Relaxed structures from a DFT study of P at the Σ5 (001) twist grain boundary in fcc Ir

They can include metastable forms and reference structures, such as a clean host or a free molecule. Learned potentials proposed many of the starting structures, and made any amorphous part.

A slab (Ir139P), relaxed in r2SCAN with the first 20 atoms held:
140
Lattice="6.0794 6.0794 0 -6.0794 6.0794 0 0 0 38.07" pbc="T T F"
Ir -0.622 1.843 17.868
Ir -3.026 3.053 17.868
Ir 3.053 3.053 17.868
Ir 0.588 4.247 17.868
Ir -1.816 5.457 17.868
Ir 4.263 5.458 17.868
Ir -0.622 7.922 17.868
Ir 0.588 10.327 17.868
Ir -4.258 6.689 18.172
Ir 1.821 6.69 18.172
Ir -1.219 3.65 19.899
Ir -1.219 9.73 19.899
Ir 0.013 1.208 20.204
Ir 2.418 2.418 20.204
Ir -4.856 4.882 20.204
Ir 1.223 4.883 20.204
Ir -2.451 6.092 20.204
Ir 3.628 6.093 20.204
Ir 0.013 7.287 20.204
Ir 2.418 8.497 20.204
Ir -0.657 1.84 6.52
Ir -3.059 3.067 6.521
Ir 3.049 3.095 6.517
Ir 0.621 4.234 6.521
Ir -1.781 5.46 6.52
Ir 4.277 5.495 6.519
Ir 1.821 6.69 6.523
Ir -0.636 7.884 6.519
Ir 0.592 10.285 6.517
Ir 1.232 2.394 8.283
Ir -1.219 3.65 8.334
Ir -3.67 4.907 8.283
Ir 2.43 4.862 8.337
Ir -6.04 6.097 8.282
Ir -0.008 6.084 8.338
Ir -2.478 7.282 8.282
Ir 3.649 7.296 8.338
Ir 1.211 8.518 8.337
Ir -1.219 9.73 8.33
Ir -0.601 1.827 10.248
Ir -1.837 5.473 10.248
Ir -4.259 6.69 10.236
Ir 1.821 6.69 10.247
Ir -3.042 9.112 10.248
Ir 0.604 10.347 10.248
Ir -3.043 3.043 10.255
Ir 0.605 4.257 10.255
Ir 4.255 5.473 10.256
Ir -0.614 7.906 10.256
Ir 1.208 2.432 12.181
Ir -1.219 3.65 12.171
Ir -3.647 4.868 12.181
Ir 2.448 4.87 12.175
Ir 0.001 6.062 12.175
Ir -2.438 7.302 12.18
Ir 3.64 7.317 12.175
Ir 1.194 8.51 12.175
Ir -1.219 9.73 12.171
Ir -0.001 12.157 12.18
Ir -0.614 1.819 14.096
Ir 3.029 3.046 14.096
Ir 0.62 4.255 14.096
Ir -1.824 5.481 14.096
Ir 4.255 5.487 14.097
Ir -4.259 6.69 14.102
Ir 1.821 6.69 14.097
Ir -0.614 7.893 14.097
Ir 3.021 9.125 14.096
Ir 0.612 10.333 14.097
Ir 1.214 2.424 16.035
Ir -1.219 3.65 15.998
Ir -3.652 4.876 16.035
Ir 2.429 4.878 16.035
Ir -6.072 6.083 16.036
Ir 0.009 6.081 16.034
Ir -2.446 7.297 16.035
Ir 3.633 7.299 16.034
Ir 1.212 8.502 16.035
Ir -1.219 9.729 15.999
Ir -1.825 1.839 22.035
Ir 0.594 3.042 22.036
Ir -3.033 4.258 22.037
Ir 3.047 4.257 22.035
Ir -0.612 5.462 22.035
Ir -1.825 7.916 22.036
Ir 0.595 9.122 22.038
Ir -0.614 11.542 22.035
Ir -4.26 6.689 22.075
Ir 1.822 6.69 22.077
Ir -0.015 1.215 23.974
Ir 2.425 2.443 23.973
Ir -1.219 3.651 23.969
Ir 1.216 4.856 23.974
Ir -2.425 6.085 23.977
Ir 3.655 6.084 23.978
Ir -0.013 7.294 23.976
Ir 2.427 8.524 23.976
Ir -1.22 9.729 23.971
Ir 1.214 10.936 23.975
Ir 0.603 3.034 25.887
Ir -3.042 4.266 25.889
Ir 3.039 4.261 25.893
Ir -0.601 5.475 25.893
Ir -4.262 6.687 25.902
Ir 1.821 6.689 25.898
Ir -1.834 7.906 25.89
Ir 4.243 7.912 25.893
Ir 0.603 9.114 25.889
Ir -0.605 11.552 25.891
Ir 0.004 1.213 27.817
Ir 2.435 2.442 27.817
Ir -1.225 3.643 27.811
Ir 1.204 4.87 27.816
Ir -2.435 6.081 27.826
Ir 3.645 6.082 27.825
Ir -0.006 7.3 27.827
Ir 2.426 8.514 27.826
Ir -1.216 9.73 27.82
Ir 1.213 10.942 27.826
Ir -1.815 1.819 29.747
Ir 0.604 3.044 29.746
Ir 3.027 4.263 29.746
Ir -0.62 5.463 29.747
Ir -4.252 6.7 29.748
Ir 0.604 9.123 29.74
Ir -3.045 4.251 29.764
Ir 5.47 5.47 29.765
Ir 1.816 6.692 29.766
Ir -1.823 7.91 29.765
Ir -0.002 1.229 31.567
Ir 2.416 2.433 31.568
Ir -1.207 3.649 31.569
Ir -4.857 4.885 31.633
Ir 1.212 4.854 31.567
Ir -2.436 6.082 31.569
Ir 3.643 6.082 31.569
Ir -0.011 7.277 31.634
Ir 2.447 8.505 31.632
Ir -1.239 9.738 31.635
P 0.603 9.12 32.981

A slab (Ir139P), relaxed in r2SCAN with the first 20 atoms held:
140
Lattice="6.0794 6.0794 0 -6.0794 6.0794 0 0 0 38.07" pbc="T T F"
Ir -0.622 1.843 17.868
Ir -3.026 3.053 17.868
Ir 3.053 3.053 17.868
Ir 0.588 4.247 17.868
Ir -1.816 5.457 17.868
Ir 4.263 5.458 17.868
Ir -0.622 7.922 17.868
Ir 0.588 10.327 17.868
Ir -4.258 6.689 18.172
Ir 1.821 6.69 18.172
Ir -1.219 3.65 19.899
Ir -1.219 9.73 19.899
Ir 0.013 1.208 20.204
Ir 2.418 2.418 20.204
Ir -4.856 4.882 20.204
Ir 1.223 4.883 20.204
Ir -2.451 6.092 20.204
Ir 3.628 6.093 20.204
Ir 0.013 7.287 20.204
Ir 2.418 8.497 20.204
P -6.054 6.083 5.297
Ir -0.586 1.85 6.443
Ir 0.647 10.32 6.43
Ir -3.048 3.062 6.52
Ir 3.039 3.085 6.526
Ir 0.627 4.24 6.529
Ir -1.778 5.452 6.529
Ir 4.219 5.471 6.45
Ir 1.813 6.692 6.527
Ir -0.637 7.886 6.521
Ir 1.233 2.401 8.299
Ir -1.218 3.645 8.343
Ir -3.658 4.895 8.29
Ir -6.056 6.09 8.318
Ir -0.008 6.084 8.341
Ir -2.475 7.283 8.283
Ir 3.65 7.3 8.323
Ir 1.215 8.517 8.337
Ir -1.216 9.728 8.32
Ir 2.415 4.861 8.359
Ir -0.605 1.821 10.241
Ir 4.26 5.474 10.25
Ir -4.258 6.687 10.233
Ir -3.039 9.114 10.248
Ir 0.603 10.344 10.241
Ir -3.041 3.042 10.251
Ir 0.593 4.255 10.265
Ir -1.84 5.485 10.259
Ir 1.824 6.68 10.259
Ir -0.608 7.911 10.252
Ir 1.209 2.432 12.181
Ir -1.217 3.649 12.172
Ir -3.647 4.864 12.182
Ir 2.451 4.876 12.172
Ir 0.002 6.064 12.175
Ir -2.44 7.298 12.177
Ir 3.64 7.32 12.177
Ir 1.193 8.511 12.177
Ir -1.219 9.728 12.173
Ir -0.001 12.155 12.181
Ir -0.613 1.82 14.096
Ir 3.029 3.046 14.091
Ir 0.62 4.254 14.099
Ir -1.824 5.481 14.099
Ir 4.256 5.486 14.098
Ir -4.259 6.69 14.101
Ir 1.821 6.689 14.1
Ir -0.615 7.893 14.098
Ir 3.02 9.124 14.096
Ir 0.613 10.333 14.099
Ir 1.215 2.424 16.034
Ir -1.219 3.649 15.999
Ir -3.653 4.875 16.035
Ir 2.428 4.879 16.036
Ir -6.072 6.084 16.034
Ir 0.009 6.081 16.034
Ir -2.445 7.296 16.036
Ir 3.634 7.299 16.035
Ir 1.212 8.501 16.037
Ir -1.221 9.73 15.999
Ir -1.826 1.838 22.036
Ir 0.594 3.042 22.036
Ir -3.033 4.258 22.036
Ir 3.046 4.258 22.036
Ir -0.613 5.462 22.036
Ir -1.825 7.917 22.035
Ir 0.595 9.122 22.036
Ir -0.613 11.542 22.036
Ir -4.259 6.69 22.077
Ir 1.82 6.69 22.078
Ir -0.014 1.216 23.976
Ir 2.426 2.444 23.976
Ir -1.219 3.65 23.971
Ir 1.215 4.856 23.976
Ir -2.425 6.085 23.976
Ir 3.655 6.085 23.976
Ir -0.014 7.295 23.976
Ir 2.426 8.524 23.976
Ir -1.219 9.73 23.971
Ir 1.215 10.936 23.976
Ir 0.604 3.035 25.891
Ir -3.042 4.265 25.891
Ir 3.037 4.265 25.891
Ir -0.604 5.473 25.892
Ir -4.259 6.69 25.899
Ir 1.82 6.69 25.899
Ir -1.834 7.907 25.892
Ir 4.245 7.907 25.892
Ir 0.604 9.115 25.891
Ir -0.604 11.552 25.892
Ir -0.004 1.219 27.822
Ir 2.429 2.435 27.821
Ir -1.219 3.65 27.815
Ir 1.212 4.866 27.821
Ir -2.435 6.082 27.822
Ir 3.645 6.082 27.822
Ir -0.004 7.298 27.822
Ir 2.429 8.514 27.821
Ir -1.219 9.73 27.815
Ir 1.212 10.945 27.821
Ir -1.825 1.827 29.76
Ir 0.604 3.044 29.76
Ir -3.042 4.256 29.76
Ir 3.037 4.256 29.76
Ir -0.613 5.474 29.76
Ir 5.466 5.474 29.76
Ir -4.259 6.69 29.762
Ir 1.82 6.69 29.762
Ir -1.825 7.906 29.76
Ir 0.604 9.124 29.76
Ir -0.003 1.218 31.577
Ir 2.428 2.434 31.576
Ir -1.219 3.65 31.578
Ir -4.866 4.866 31.576
Ir 1.213 4.866 31.576
Ir -2.436 6.082 31.577
Ir 3.643 6.082 31.577
Ir -0.003 7.297 31.577
Ir 2.428 8.514 31.576
Ir -1.219 9.73 31.578
